Relaxed point defects in KCuO (Cmcm)

Each is one defect in a periodic cell, named by the atoms that it adds and removes. Nearby atoms may have rearranged, and its site needn't be the most stable one. Unless it was free, the lattice is the bulk crystal's, which may come from another functional.

One interstitial O atom (Cu16K16O17, charge -2), loosely relaxed in r2SCAN:
49
Lattice="10.4348 0 0 5.2174 0 9.7614 5.2174 -10.0149 0" pbc="T T T"
Cu 10.385 -9.968 0.026
Cu 7.822 -4.98 0.029
O 5.18 -8.603 1.17
K 7.796 -8.018 1.214
K 13.014 -8.016 1.21
O 2.617 -3.632 1.173
K 5.226 -2.936 1.221
K 10.445 -2.936 1.214
O 10.4 -8.601 1.265
O 7.836 -3.631 1.252
Cu 15.612 -9.97 2.408
Cu 13.034 -4.978 2.399
Cu 10.441 -9.984 2.46
Cu 7.826 -4.997 2.454
O 13.027 -6.404 3.544
O 10.414 -1.36 3.545
O 7.823 -6.381 3.639
K 10.426 -7.023 3.704
K 7.882 -1.984 3.691
O 5.276 -1.356 3.654
K 15.649 -7.057 3.762
K 13.024 -1.875 3.97
Cu 13.09 -5.133 4.841
Cu 15.752 -9.996 4.869
Cu 7.846 -5.045 4.88
Cu 5.302 -0.001 4.881
O 10.492 -8.65 6.098
O 15.584 -8.548 6.099
K 7.804 -8.273 6.1
K 13.076 -8.146 6.081
O 13.162 -3.842 6.096
O 7.868 -3.681 6.092
K 5.241 -2.986 6.099
K 10.58 -2.894 6.1
O 12.104 -0.712 6.101
Cu 15.767 -9.995 7.328
Cu 13.092 -5.137 7.348
Cu 7.841 -5.047 7.302
Cu 5.31 -0.003 7.313
K 13.023 -1.883 8.227
K 15.646 -7.056 8.435
K 10.424 -7.028 8.485
O 18.257 -6.379 8.546
K 7.882 -1.985 8.502
O 5.282 -1.358 8.541
O 13.025 -6.406 8.648
O 10.411 -1.359 8.654
Cu 10.439 -9.985 9.734
Cu 7.828 -4.997 9.733

One interstitial O atom (Cu16K16O17, charge -1, atomic moments summing to 0.9 μB), relaxed in r2SCAN:
49
Lattice="10.4348 0 0 5.2174 0 9.7614 5.2174 -10.0149 0" pbc="T T T"
Cu 10.382 -9.968 0.021
Cu 7.821 -4.983 0.017
O 5.174 -8.612 1.188
O 10.39 -8.611 1.247
K 7.789 -8.001 1.216
K 13.006 -7.998 1.207
O 2.611 -3.641 1.176
O 7.831 -3.644 1.25
K 5.22 -2.954 1.228
K 10.438 -2.955 1.204
Cu 15.607 -9.969 2.413
Cu 7.826 -5.014 2.448
Cu 13.032 -4.979 2.41
Cu 10.43 -9.981 2.456
O 7.822 -6.388 3.648
O 13.032 -6.39 3.575
O 10.417 -1.347 3.554
K 10.429 -7.009 3.678
K 15.651 -7.023 3.732
K 7.868 -2.014 3.658
O 5.271 -1.345 3.653
K 13.04 -1.912 3.937
Cu 10.521 -10.012 4.88
Cu 13.094 -5.1 4.853
Cu 7.859 -5.045 4.879
Cu 10.618 -0.017 4.882
O 10.485 -8.655 6.098
O 15.577 -8.607 6.097
K 7.82 -8.192 6.095
K 13.056 -8.078 6.089
O 13.159 -3.791 6.098
O 7.89 -3.681 6.093
K 5.27 -3.008 6.095
K 10.55 -2.974 6.101
O 12.043 -0.705 6.099
Cu 13.094 -5.105 7.338
Cu 7.851 -5.046 7.306
Cu 5.292 -0.001 7.313
Cu 10.617 -0.017 7.314
K 13.03 -1.918 8.262
K 10.428 -7.013 8.509
K 15.649 -7.024 8.464
O 18.254 -6.387 8.541
K 7.862 -2.01 8.538
O 15.698 -1.346 8.543
O 13.032 -6.395 8.616
O 10.408 -1.348 8.643
Cu 10.434 -9.981 9.739
Cu 7.824 -5.012 9.739

One interstitial Cu atom (Cu17K16O16, charge +1), relaxed in r2SCAN:
49
Lattice="10.4348 0 0 5.2174 0 9.7614 5.2174 -10.0149 0" pbc="T T T"
Cu 10.355 -9.981 0.085
Cu 15.635 -10.011 0.105
O 2.744 -3.603 1.071
O 10.478 -8.572 1.237
K 7.841 -7.929 1.21
K 13.083 -7.946 1.222
O 7.921 -3.664 1.189
K 10.492 -3.099 1.164
K 5.376 -3.009 1.286
O 15.685 -8.701 1.371
Cu 7.857 -5.019 2.402
Cu 13.138 -4.874 2.385
Cu 10.695 -9.886 2.482
Cu 10.6 -0.054 2.544
K 2.942 -1.491 2.645
O 7.797 -6.385 3.606
K 15.622 -7.044 3.699
K 10.448 -6.91 3.684
O 13.063 -6.178 3.656
O 10.734 -1.522 3.679
O 5.458 -1.263 3.665
K 8.015 -2.058 3.822
Cu 12.882 -4.8 4.819
Cu 10.567 -9.957 4.919
Cu 7.695 -5.058 4.852
Cu 11.761 -2.473 4.881
Cu 10.579 -0.181 4.964
K 5.044 -2.939 5.914
O 15.609 -8.819 6.129
K 7.808 -8.103 6.058
K 13.058 -7.93 6.053
O 7.597 -3.739 6.106
O 12.765 -3.438 6.09
O 10.457 -8.627 6.16
K 10.107 -3.48 7.102
Cu 12.895 -4.893 7.244
Cu 7.58 -5.128 7.292
Cu 10.399 -9.98 7.378
Cu 10.321 -0.115 7.394
O 13.019 -6.267 8.412
K 10.43 -7.064 8.535
K 15.615 -7.062 8.534
O 18.224 -6.433 8.547
K 7.657 -1.987 8.471
K 12.983 -1.858 8.601
O 15.558 -1.303 8.611
O 10.284 -1.384 8.709
Cu 7.899 -5.017 9.694
Cu 13.067 -4.963 9.685

O in place of one K atom (Cu16K15O17, charge -1, atomic moments summing to 1.9 μB), relaxed in r2SCAN:
48
Lattice="10.4348 0 0 5.2174 0 9.7614 5.2174 -10.0149 0" pbc="T T T"
Cu 7.93 -5.141 0.005
Cu 10.431 -0.031 0.008
O 5.261 -8.684 1.217
O 10.615 -8.735 1.219
K 7.897 -8.202 1.22
K 13.133 -8.087 1.203
O 12.819 -3.913 1.219
O 7.937 -3.795 1.221
K 10.41 -3.001 1.218
O 3.744 -0.712 1.219
Cu 7.926 -5.143 2.434
Cu 10.415 -0.028 2.43
Cu 12.971 -5.201 2.467
Cu 5.071 -0.106 2.465
K 13.169 -2.11 3.252
K 7.737 -2.166 3.488
K 10.508 -7.026 3.572
K 15.724 -6.975 3.587
O 7.909 -6.479 3.681
O 10.395 -1.369 3.659
O 13.114 -6.474 3.761
O 5.237 -1.299 3.849
Cu 15.69 -9.995 4.836
Cu 10.537 -9.91 4.946
Cu 7.884 -5.079 4.859
Cu 13.082 -5.052 4.917
O 15.761 -8.59 6.01
K 10.454 -2.978 6.02
K 7.925 -8.021 6.08
K 13.141 -8.017 6.111
O 7.846 -3.711 6.057
O 13.062 -3.701 6.143
O 10.545 -8.597 6.192
K 5.239 -2.981 6.172
Cu 15.755 -9.904 7.253
Cu 7.859 -5.058 7.285
Cu 13.098 -5.069 7.342
Cu 10.479 -10.003 7.363
O 7.896 -6.479 8.443
O 10.46 -1.295 8.35
O 13.126 -6.471 8.515
O 15.629 -1.375 8.543
K 10.511 -6.975 8.604
K 15.72 -7.021 8.621
K 12.962 -2.163 8.718
K 7.96 -2.121 8.945
Cu 18.19 -5.199 9.733
Cu 10.281 -0.103 9.733

O in place of one K atom (Cu16K15O17, charge -3), relaxed in r2SCAN:
48
Lattice="10.4348 0 0 5.2174 0 9.7614 5.2174 -10.0149 0" pbc="T T T"
Cu 5.22 -9.921 0.034
O 10.435 -8.743 1.223
O 5.218 -8.52 1.219
K 7.879 -8.218 1.212
K 12.988 -8.218 1.227
O 8.163 -3.948 1.22
O 12.715 -3.945 1.218
K 10.428 -2.832 1.211
O 5.221 -1.627 1.221
Cu 15.657 -9.924 2.4
Cu 8.012 -5.24 2.459
Cu 12.862 -5.238 2.456
Cu 5.221 -0.091 2.56
K 3.09 -2.2 3.073
K 7.36 -2.194 3.065
K 10.435 -7.091 3.589
K 15.657 -6.9 3.588
O 10.431 -1.291 3.576
O 7.847 -6.507 3.746
O 13.024 -6.506 3.743
O 5.221 -1.241 4.102
Cu 15.654 -9.888 4.752
Cu 7.846 -5.069 4.885
Cu 13.035 -5.068 4.883
Cu 10.435 -9.782 5.073
O 15.652 -8.426 5.881
K 10.438 -2.846 5.87
K 7.824 -8.076 6.097
K 13.041 -8.073 6.102
O 7.834 -3.718 6.095
O 13.05 -3.717 6.091
O 10.436 -8.425 6.312
K 5.223 -2.844 6.329
Cu 15.659 -9.782 7.122
Cu 7.819 -5.065 7.309
Cu 13.059 -5.063 7.307
Cu 10.434 -9.884 7.443
O 10.45 -1.236 8.097
O 13.062 -6.5 8.448
O 18.238 -6.503 8.448
K 15.65 -7.09 8.623
K 10.436 -6.896 8.614
O 15.655 -1.287 8.616
K 8.325 -2.198 9.146
K 12.572 -2.193 9.153
Cu 10.441 -0.08 9.638
Cu 13.227 -5.234 9.736
Cu 18.079 -5.236 9.737

O in place of one K atom (Cu16K15O17, charge -2, atomic moments summing to 0.9 μB), relaxed in r2SCAN:
48
Lattice="10.4348 0 0 5.2174 0 9.7614 5.2174 -10.0149 0" pbc="T T T"
Cu 7.938 -5.14 0.005
Cu 10.428 -0.026 0.013
O 5.259 -8.667 1.217
O 10.615 -8.694 1.22
K 7.909 -8.226 1.222
K 13.111 -8.15 1.199
O 12.818 -3.929 1.219
O 7.958 -3.797 1.222
K 10.427 -2.972 1.218
O 3.631 -0.675 1.216
Cu 7.936 -5.142 2.437
Cu 5.08 -0.1 2.443
Cu 10.416 -0.022 2.426
Cu 12.973 -5.211 2.469
K 13.208 -2.079 3.235
K 7.72 -2.112 3.452
K 10.511 -7.089 3.564
K 15.724 -6.998 3.592
O 10.391 -1.371 3.65
O 7.909 -6.475 3.685
O 13.117 -6.478 3.768
O 5.253 -1.322 3.869
Cu 15.681 -9.984 4.825
Cu 7.885 -5.075 4.859
Cu 13.085 -5.054 4.92
Cu 10.529 -9.923 4.955
O 15.751 -8.575 5.998
K 10.459 -2.94 6.028
K 7.918 -8.057 6.077
K 13.132 -8.052 6.115
O 7.85 -3.711 6.058
O 13.065 -3.702 6.142
O 10.535 -8.583 6.2
K 5.24 -2.945 6.167
Cu 15.752 -9.916 7.242
Cu 7.863 -5.06 7.284
Cu 13.099 -5.065 7.344
Cu 10.471 -9.99 7.375
O 10.48 -1.318 8.326
O 7.9 -6.485 8.436
O 13.127 -6.468 8.514
K 15.725 -7.084 8.63
K 10.513 -6.999 8.603
O 15.622 -1.376 8.551
K 12.943 -2.109 8.756
K 8.001 -2.083 8.958
Cu 18.193 -5.211 9.731
Cu 10.292 -0.097 9.753

O in place of one Cu atom (Cu15K16O17, charge -1, atomic moments summing to 1.8 μB), loosely relaxed in r2SCAN:
48
Lattice="10.4348 0 0 5.2174 0 9.7614 5.2174 -10.0149 0" pbc="T T T"
O 9.339 -0.284 0.368
K 10.424 -2.764 0.92
K 5.215 -3.018 1.036
K 13.133 -8.067 1.096
O 7.799 -3.695 1.184
O 2.624 -3.612 1.177
O 10.479 -8.727 1.282
K 7.878 -8.011 1.27
O 5.355 -8.026 1.514
Cu 15.527 -9.77 1.91
Cu 7.888 -5.034 2.41
Cu 13.026 -4.969 2.401
Cu 10.463 -9.986 2.605
O 10.456 -1.137 3.255
K 10.508 -6.974 3.413
K 7.886 -1.928 3.419
O 7.959 -6.389 3.632
O 13.023 -6.331 3.618
K 13.029 -1.936 3.566
K 15.693 -6.83 3.794
O 5.24 -1.206 3.922
Cu 15.676 -9.922 4.589
Cu 7.979 -5.04 4.844
Cu 12.976 -4.999 4.844
Cu 5.258 -0.073 5.366
O 15.683 -8.677 5.933
K 5.247 -3.164 5.911
O 7.958 -3.686 6.049
K 10.47 -2.912 6.015
O 12.987 -3.668 6.076
K 7.965 -8.102 6.2
K 12.961 -8.09 6.189
O 10.493 -9.107 6.895
Cu 15.678 -9.98 7.197
Cu 7.917 -5.034 7.279
Cu 13.016 -5.037 7.282
O 15.748 -1.913 8.109
K 7.841 -2.001 8.31
O 13.087 -6.4 8.497
O 18.268 -6.357 8.526
O 10.459 -1.279 8.46
Cu 4.935 -0.131 8.459
K 15.688 -6.995 8.553
K 13.097 -2.035 8.577
K 10.465 -7.041 8.812
Cu 7.824 -4.97 9.722
Cu 13.062 -5.05 9.725
Cu 15.669 -10.011 9.756

O in place of one Cu atom (Cu15K16O17, charge -3), relaxed in r2SCAN:
48
Lattice="10.4348 0 0 5.2174 0 9.7614 5.2174 -10.0149 0" pbc="T T T"
Cu 7.88 -4.96 0.019
Cu 2.621 -4.885 0.048
Cu 5.155 -0.036 0.078
K 13.218 -8.326 0.894
K 10.465 -2.67 0.966
K 5.222 -3.033 1.119
O 7.875 -3.586 1.234
O 10.473 -8.72 1.329
K 7.9 -7.951 1.254
O 13.031 -3.616 1.356
O 5.395 -8.378 1.541
Cu 7.941 -4.958 2.431
Cu 15.796 -9.848 2.513
Cu 13.034 -5.054 2.488
Cu 5.262 -0.093 2.525
O 7.967 -6.342 3.615
K 10.512 -7.166 3.738
O 13.063 -6.41 3.711
K 7.915 -1.976 3.669
K 13.073 -2.006 3.685
O 5.281 -1.472 3.719
O 10.499 -1.278 3.674
K 15.725 -6.927 3.76
Cu 15.676 -9.968 4.943
Cu 13.019 -5.052 4.913
Cu 7.966 -5.017 4.856
Cu 5.335 -0.121 4.994
O 7.946 -3.611 6.014
K 5.229 -3.156 6.041
O 10.541 -8.749 6.149
O 12.993 -3.683 6.101
O 15.645 -8.615 6.179
K 13.034 -8.034 6.206
K 10.489 -2.919 6.184
K 7.933 -8.131 6.367
Cu 7.931 -4.9 7.308
Cu 15.605 -9.987 7.392
Cu 13.045 -5.013 7.352
Cu 4.986 -0.228 7.458
K 7.755 -1.867 8.288
O 15.672 -1.89 8.271
O 19.022 -9.444 8.415
K 15.782 -7.035 8.621
O 13.116 -6.353 8.593
O 7.879 -6.191 8.564
K 13.074 -1.849 8.556
O 10.349 -1.367 8.585
K 10.371 -7.482 8.734

O in place of one Cu atom (Cu15K16O17, charge -2, atomic moments summing to 0.9 μB), relaxed in r2SCAN:
48
Lattice="10.4348 0 0 5.2174 0 9.7614 5.2174 -10.0149 0" pbc="T T T"
Cu 7.874 -4.967 0.027
Cu 2.617 -4.928 0.051
Cu 5.163 -0.041 0.071
K 13.219 -8.326 0.854
K 10.46 -2.674 0.999
K 5.228 -3.06 1.149
O 7.885 -3.59 1.236
O 10.485 -8.731 1.319
K 7.896 -7.956 1.282
O 13.024 -3.631 1.33
O 5.372 -8.366 1.497
Cu 7.95 -4.955 2.443
Cu 15.773 -9.825 2.486
Cu 13.024 -5.049 2.49
Cu 5.276 -0.09 2.521
O 7.973 -6.331 3.637
O 10.495 -1.258 3.64
K 10.519 -7.148 3.689
K 15.718 -6.916 3.734
O 13.056 -6.386 3.73
K 7.923 -1.979 3.661
K 13.059 -1.998 3.665
O 5.279 -1.453 3.735
Cu 15.688 -9.966 4.924
Cu 7.957 -5.003 4.874
Cu 13.017 -5.022 4.924
Cu 5.328 -0.121 4.997
K 5.224 -3.185 6.022
O 13 -3.663 6.126
O 7.922 -3.622 6.063
K 10.477 -2.93 6.134
O 10.575 -8.812 6.219
O 15.661 -8.629 6.178
K 13.067 -7.991 6.155
K 7.927 -8.089 6.316
Cu 7.906 -4.944 7.325
Cu 15.607 -9.998 7.382
Cu 13.032 -5.009 7.362
Cu 4.926 -0.194 7.514
O 15.701 -1.81 8.248
O 19.089 -9.467 8.366
K 7.8 -1.954 8.403
K 13.052 -1.915 8.549
K 15.736 -7.023 8.629
O 13.09 -6.353 8.595
O 7.864 -6.246 8.574
O 10.367 -1.368 8.582
K 10.414 -7.379 8.743

K in place of one O atom (Cu16K17O15, charge +1), relaxed in r2SCAN:
48
Lattice="10.4348 0 0 5.2174 0 9.7614 5.2174 -10.0149 0" pbc="T T T"
Cu 13.046 -5.053 0.018
Cu 7.825 -5.048 0.014
Cu 15.648 -9.978 0.09
K 5.222 -6.565 1.077
O 10.434 -8.736 1.221
K 7.898 -8.233 1.248
O 2.604 -3.705 1.238
O 7.828 -3.703 1.237
K 5.214 -2.964 1.225
K 10.432 -2.964 1.226
K 12.966 -8.233 1.253
Cu 15.658 -9.979 2.353
Cu 5.219 -0.084 2.434
Cu 7.817 -5.059 2.452
Cu 13.059 -5.062 2.451
K 10.437 -7.065 3.582
O 5.219 -1.443 3.65
O 7.783 -6.428 3.65
O 13.093 -6.431 3.65
K 7.853 -2.047 3.661
K 13.021 -2.043 3.657
O 10.435 -1.287 3.673
K 15.655 -6.777 4.413
Cu 5.211 -0.068 4.84
Cu 15.655 -9.972 4.886
Cu 7.864 -5.082 4.891
Cu 13.006 -5.081 4.887
O 10.431 -8.684 5.993
K 7.82 -8.185 6.101
K 13.044 -8.187 6.102
O 7.823 -3.733 6.111
O 13.041 -3.731 6.106
K 5.215 -2.992 6.122
K 10.43 -2.975 6.079
O 15.653 -8.676 6.187
Cu 10.43 -9.967 7.306
Cu 7.791 -5.069 7.344
Cu 13.074 -5.066 7.339
Cu 10.441 -0.055 7.35
K 10.435 -6.712 7.642
O 10.437 -1.43 8.541
O 15.65 -1.276 8.526
K 15.656 -7.049 8.615
O 12.963 -6.415 8.578
O 18.342 -6.42 8.581
K 7.803 -2.029 8.553
K 13.07 -2.034 8.557
Cu 10.435 -0.074 9.759

Cu in place of one O atom (Cu17K16O15, charge -1, atomic moments summing to 1 μB), relaxed in r2SCAN:
48
Lattice="10.4348 0 0 5.2174 0 9.7614 5.2174 -10.0149 0" pbc="T T T"
Cu 0.103 -0.12 0.059
O 10.429 -8.784 1.216
Cu 5.212 -8.122 1.22
K 8.006 -8.007 1.219
O 2.611 -3.703 1.201
O 7.821 -3.707 1.225
K 5.215 -3.147 1.213
K 10.426 -3.089 1.224
K 12.85 -8.007 1.254
Cu 13.016 -5.042 2.441
Cu 10.365 -0.118 2.385
Cu 7.83 -5.055 2.455
Cu 5.206 -0.105 2.455
K 7.84 -1.99 3.615
K 13.033 -1.99 3.578
K 10.425 -7.062 3.727
O 7.861 -6.379 3.717
O 12.968 -6.351 3.712
O 5.208 -1.419 3.719
O 10.445 -1.403 3.737
K 15.627 -6.819 4.037
Cu 15.661 -9.99 4.859
Cu 7.868 -4.981 4.888
Cu 12.98 -4.965 4.891
Cu 5.209 -0.024 4.899
O 15.661 -8.655 6.116
O 10.431 -8.649 6.09
K 13.042 -8.073 6.11
K 7.824 -8.047 6.103
O 7.821 -3.609 6.09
O 13.041 -3.597 6.097
K 5.209 -2.962 6.109
K 10.43 -2.976 6.094
Cu 10.427 -9.987 7.344
Cu 7.78 -4.976 7.298
Cu 13.107 -4.967 7.3
Cu 10.438 -0.034 7.303
K 10.46 -6.821 8.18
K 15.66 -7.077 8.496
O 13.117 -6.357 8.476
O 18.216 -6.371 8.471
O 10.434 -1.429 8.485
O 15.631 -1.401 8.465
K 7.812 -1.986 8.61
K 13.057 -1.989 8.621
Cu 18.246 -5.051 9.733
Cu 13.077 -5.045 9.744
Cu 10.427 -0.112 9.746

Cu in place of one O atom (Cu17K16O15, charge -3), relaxed in r2SCAN:
48
Lattice="10.4348 0 0 5.2174 0 9.7614 5.2174 -10.0149 0" pbc="T T T"
Cu 0.181 -0.219 0.067
O 10.404 -8.777 1.216
Cu 5.196 -8.153 1.2
K 7.973 -8.013 1.214
O 2.627 -3.711 1.199
O 7.828 -3.694 1.232
K 5.222 -3.196 1.198
K 10.437 -3.17 1.24
K 12.835 -8.027 1.297
Cu 10.492 -0.196 2.365
Cu 7.814 -5.057 2.462
Cu 13.012 -5.049 2.45
Cu 5.192 -0.106 2.456
K 13.034 -1.988 3.536
K 7.857 -1.958 3.597
K 10.413 -7.027 3.731
O 7.85 -6.381 3.738
O 12.949 -6.348 3.743
O 5.202 -1.419 3.73
O 10.451 -1.431 3.808
K 15.613 -6.815 3.982
Cu 10.423 -10.01 4.892
Cu 15.662 -9.986 4.878
Cu 7.869 -4.964 4.89
Cu 12.983 -4.942 4.9
O 10.422 -8.618 6.091
O 15.654 -8.627 6.126
K 13.03 -8.052 6.115
K 7.814 -8.031 6.103
O 7.824 -3.578 6.083
O 13.054 -3.559 6.1
K 5.209 -2.953 6.08
K 10.435 -2.983 6.111
Cu 10.425 -9.981 7.33
Cu 7.751 -4.958 7.285
Cu 13.107 -4.942 7.302
Cu 10.437 -0.014 7.317
K 10.445 -6.776 8.208
O 18.172 -6.37 8.438
O 15.636 -1.44 8.382
K 15.646 -7.066 8.508
O 13.112 -6.349 8.462
O 10.447 -1.438 8.482
K 7.82 -1.993 8.622
K 13.076 -1.968 8.634
Cu 18.237 -5.066 9.727
Cu 13.08 -5.044 9.749
Cu 10.427 -0.118 9.75

Cu in place of one O atom (Cu17K16O15, charge -2, atomic moments summing to 0.4 μB), relaxed in r2SCAN:
48
Lattice="10.4348 0 0 5.2174 0 9.7614 5.2174 -10.0149 0" pbc="T T T"
Cu 10.45 -0.198 0.08
O 10.428 -8.776 1.219
Cu 5.208 -8.127 1.201
K 7.982 -8.03 1.211
O 2.608 -3.711 1.207
O 7.831 -3.716 1.218
K 5.221 -3.212 1.199
K 10.431 -3.157 1.241
K 12.873 -8.036 1.276
Cu 13.011 -5.054 2.449
Cu 10.393 -0.19 2.371
Cu 7.841 -5.07 2.451
Cu 5.2 -0.107 2.454
K 7.845 -1.984 3.584
K 13.024 -1.987 3.555
K 10.434 -7.052 3.714
O 7.886 -6.377 3.737
O 12.968 -6.362 3.729
O 5.202 -1.411 3.73
O 10.441 -1.407 3.812
K 15.645 -6.808 3.985
Cu 10.43 -10.009 4.89
Cu 15.665 -9.976 4.891
Cu 7.882 -4.966 4.89
Cu 12.985 -4.962 4.891
O 10.438 -8.616 6.082
O 15.665 -8.621 6.136
K 7.829 -8.026 6.109
K 13.047 -8.04 6.106
O 7.819 -3.582 6.082
O 13.045 -3.587 6.092
K 10.432 -2.967 6.115
K 5.207 -2.947 6.091
Cu 10.423 -9.968 7.329
Cu 7.765 -4.956 7.287
Cu 13.111 -4.964 7.291
Cu 10.436 -0.006 7.324
K 10.453 -6.758 8.194
O 13.136 -6.366 8.45
O 18.192 -6.361 8.445
O 15.627 -1.409 8.396
K 15.667 -7.077 8.526
O 10.43 -1.424 8.484
K 7.794 -1.979 8.64
K 13.059 -1.991 8.639
Cu 13.094 -5.058 9.734
Cu 18.231 -5.059 9.731
Cu 10.431 -0.116 9.756

One Cu vacancy (Cu31K32O32, charge -1), relaxed in r2SCAN:
95
Lattice="0 10.0149 -9.7614 0 -10.0149 -9.7614 -10.4348 0 -9.7614" pbc="T T T"
O -7.852 -3.656 -23.186
K -7.827 1.999 -23.218
Cu -7.863 -5.021 -21.97
Cu -5.223 0.007 -21.961
K -7.837 -2.007 -20.748
O -5.229 -1.347 -20.738
K -10.432 3.032 -20.736
K -5.193 3.005 -20.729
O -7.803 3.642 -20.721
K -10.434 -7.306 -20.548
Cu -7.837 -5.019 -19.533
Cu -5.232 0.006 -19.517
Cu -7.831 5.017 -19.516
K -7.856 -8.023 -18.272
O -7.817 -3.646 -18.324
O -2.567 -3.638 -18.294
K -5.195 -3.006 -18.315
O -10.432 1.345 -18.291
O -5.232 1.355 -18.292
K -7.836 2.007 -18.297
K -2.574 1.989 -18.273
O -7.862 6.379 -18.302
O -10.428 -8.379 -18.132
Cu -7.782 -4.988 -17.087
Cu -10.432 -0.012 -17.065
Cu -5.22 -0.006 -17.078
Cu 0.001 0.185 -17.129
Cu -7.862 5.024 -17.084
Cu -2.662 5.027 -17.091
O -0.011 -1.27 -15.981
K -5.181 -7.019 -15.866
O -7.761 -6.343 -15.866
K -2.569 -1.978 -15.916
O -10.43 -1.364 -15.852
O -5.2 -1.361 -15.857
K -5.257 2.994 -15.869
K -0.003 3.095 -15.857
O -7.851 3.655 -15.873
O -2.683 3.667 -15.877
K -7.872 8.044 -15.918
O -5.227 8.657 -15.859
K -7.823 -1.998 -15.825
Cu -0.006 0.026 -14.691
Cu -7.752 -5.003 -14.639
Cu -2.597 -5.005 -14.637
Cu -10.429 -0.025 -14.595
Cu -5.217 0 -14.642
Cu -7.837 5.006 -14.647
Cu -2.683 5.005 -14.645
K -0.001 -2.985 -13.47
K -2.612 1.999 -13.46
O -5.208 -8.655 -13.425
K -2.562 -8.043 -13.367
O -7.752 -3.666 -13.407
O -2.583 -3.655 -13.411
K -10.432 -3.092 -13.427
K -5.177 -2.994 -13.416
O -5.234 1.362 -13.427
O -0.004 1.364 -13.434
K -7.867 1.978 -13.37
O -2.672 6.344 -13.417
K -5.253 7.02 -13.418
O -10.424 1.271 -13.306
Cu -7.773 -5.027 -12.193
Cu -2.573 -5.024 -12.2
Cu -5.214 0.006 -12.206
Cu -0.002 0.012 -12.221
Cu -2.651 4.989 -12.197
O -0.007 8.381 -11.153
O -2.574 -6.379 -10.982
K -7.861 -1.988 -11.011
K -2.599 -2.008 -10.988
O -5.202 -1.355 -10.993
O -0.003 -1.346 -10.997
K -5.239 3.007 -10.969
O -7.866 3.639 -10.99
O -2.617 3.647 -10.96
K -2.578 8.024 -11.012
Cu -2.604 -5.018 -9.769
Cu -5.203 -0.006 -9.767
Cu 0 -0.001 -9.763
Cu -2.597 5.02 -9.751
K -0.001 7.306 -8.737
O -2.632 -3.642 -8.564
K -5.242 -3.005 -8.556
K -0.003 -3.032 -8.55
O -5.205 1.347 -8.546
K -2.597 2.007 -8.537
Cu -5.212 -0.006 -7.324
Cu -2.571 5.022 -7.315
K -2.607 -1.998 -6.067
K 0.001 2.985 -6.053
O -2.582 3.657 -6.098
Cu -5.217 0.001 -4.881
Cu 0.001 -0.183 -2.395
